Relaxed structures: CrHfAs2

In CrHfAs2, one Hf atom in 8 was replaced by V, Zr or Ta. All runs used one cell of 32 atoms, in which the atoms and the lattice relaxed.

CrHfAs2 (P-3m1), spin-polarized, relaxed in PBEsol:
{"group": "P-3m1", "cell": {"a": 3.656, "c": 6.065}, "sites": [["As", "2d", "1/3", "2/3", 0.2786], ["Cr", "1b", 0, 0, 0.5], ["Hf", "1a", 0, 0, 0]]}

V substituting for Hf in CrHfAs2 (P-3m1), 1 in 8, spin-polarized, relaxed in r2SCAN:
{"group": "P3m1", "cell": {"a": 7.412, "c": 12.319}, "sites": [["As", "1b", "1/3", "2/3", 0.362], ["As", "1b", "1/3", "2/3", 0.8644], ["As", "1c", "2/3", "1/3", 0.1333], ["As", "1c", "2/3", "1/3", 0.6356], ["As", "3d", 0.1639, 0.3279, 0.1338], ["As", "3d", 0.1665, 0.3331, 0.6368], ["As", "3d", 0.3284, 0.1642, 0.8677], ["As", "3d", 0.3335, 0.1668, 0.3639], ["Cr", "1a", 0, 0, 0.2489], ["Cr", "1a", 0, 0, 0.7533], ["Cr", "3d", 0.5005, 0.001, 0.7514], ["Cr", "3d", 0.5012, 0.0023, 0.2476], ["Hf", "1a", 0, 0, 0.5001], ["Hf", "3d", 0.0013, 0.5007, 0.9999], ["Hf", "3d", 0.0023, 0.5011, 0.5], ["V", "1a", 0, 0, 0.9995]]}

V substituting for Hf in CrHfAs2 (P-3m1), 1 in 8, spin-polarized, relaxed in PBEsol:
{"group": "P3m1", "cell": {"a": 7.292, "c": 12.036}, "sites": [["As", "1b", "1/3", "2/3", 0.3577], ["As", "1b", "1/3", "2/3", 0.8602], ["As", "1c", "2/3", "1/3", 0.1375], ["As", "1c", "2/3", "1/3", 0.6398], ["As", "3d", 0.1621, 0.3241, 0.1354], ["As", "3d", 0.1673, 0.3346, 0.6408], ["As", "3d", 0.3238, 0.1619, 0.8659], ["As", "3d", 0.3335, 0.1668, 0.36], ["Cr", "1a", 0, 0, 0.2483], ["Cr", "1a", 0, 0, 0.7514], ["Cr", "3d", 0.5006, 0.0012, 0.2468], ["Cr", "3d", 0.5014, 0.0028, 0.7528], ["Hf", "1a", 0, 0, 0.5003], ["Hf", "3d", 0.0014, 0.5007, 0.4999], ["Hf", "3d", 0.0015, 0.5008, 0], ["V", "1a", 0, 0, 0.0001]]}

Zr substituting for Hf in CrHfAs2 (P-3m1), 1 in 8, spin-polarized, relaxed in r2SCAN:
{"group": "P-3m1", "cell": {"a": 7.42, "c": 12.436}, "sites": [["As", "2d", "1/3", "2/3", 0.3648], ["As", "2d", "1/3", "2/3", 0.8644], ["As", "6i", 0.1666, 0.3333, 0.6353], ["As", "6i", 0.1676, 0.3351, 0.1364], ["Cr", "2c", 0, 0, 0.2501], ["Cr", "6i", 0.0001, 0.5, 0.2504], ["Hf", "1b", 0, 0, 0.5], ["Hf", "3e", 0, 0.5, 0], ["Hf", "3f", 0, 0.5, 0.5], ["Zr", "1a", 0, 0, 0]]}

Zr substituting for Hf in CrHfAs2 (P-3m1), 1 in 8, spin-polarized, relaxed in PBEsol:
{"group": "P3m1", "cell": {"a": 7.315, "c": 12.146}, "sites": [["As", "1b", "1/3", "2/3", 0.361], ["As", "1b", "1/3", "2/3", 0.8608], ["As", "1c", "2/3", "1/3", 0.1393], ["As", "1c", "2/3", "1/3", 0.6391], ["As", "3d", 0.1666, 0.3333, 0.639], ["As", "3d", 0.1674, 0.3348, 0.1401], ["As", "3d", 0.3333, 0.1666, 0.361], ["As", "3d", 0.3348, 0.1674, 0.8599], ["Cr", "1a", 0, 0, 0.2503], ["Cr", "1a", 0, 0, 0.7497], ["Cr", "3d", 0.0002, 0.5001, 0.7496], ["Cr", "3d", 0.5001, 0.0001, 0.2504], ["Hf", "1a", 0, 0, 0.5], ["Hf", "3d", 0.5, 0, 0.5], ["Hf", "3d", 0.5, 0.0001, 0], ["Zr", "1a", 0, 0, 0]]}

Ta substituting for Hf in CrHfAs2 (P-3m1), 1 in 8, spin-polarized, relaxed in r2SCAN:
{"group": "P3m1", "cell": {"a": 7.389, "c": 12.406}, "sites": [["As", "1b", "1/3", "2/3", 0.364], ["As", "1b", "1/3", "2/3", 0.8649], ["As", "1c", "2/3", "1/3", 0.1358], ["As", "1c", "2/3", "1/3", 0.6369], ["As", "3d", 0.1644, 0.3287, 0.1333], ["As", "3d", 0.1665, 0.333, 0.6356], ["As", "3d", 0.3292, 0.1646, 0.8665], ["As", "3d", 0.3335, 0.1667, 0.3641], ["Cr", "1a", 0, 0, 0.2494], ["Cr", "1a", 0, 0, 0.7507], ["Cr", "3d", 0.0006, 0.5003, 0.2489], ["Cr", "3d", 0.0014, 0.5007, 0.7511], ["Hf", "1a", 0, 0, 0.4998], ["Hf", "3d", 0.5002, 0.0004, 0], ["Hf", "3d", 0.5003, 0.0005, 0.5001], ["Ta", "1a", 0, 0, 0.9999]]}

Ta substituting for Hf in CrHfAs2 (P-3m1), 1 in 8, spin-polarized, relaxed in PBEsol:
{"group": "P-3m1", "cell": {"a": 7.29, "c": 12.106}, "sites": [["As", "2d", "1/3", "2/3", 0.3599], ["As", "2d", "1/3", "2/3", 0.8608], ["As", "6i", 0.1646, 0.3292, 0.1372], ["As", "6i", 0.1668, 0.3336, 0.6397], ["Cr", "2c", 0, 0, 0.2495], ["Cr", "6i", 0.0003, 0.5001, 0.2487], ["Hf", "1b", 0, 0, 0.5], ["Hf", "3e", 0, 0.5, 0], ["Hf", "3f", 0, 0.5, 0.5], ["Ta", "1a", 0, 0, 0]]}
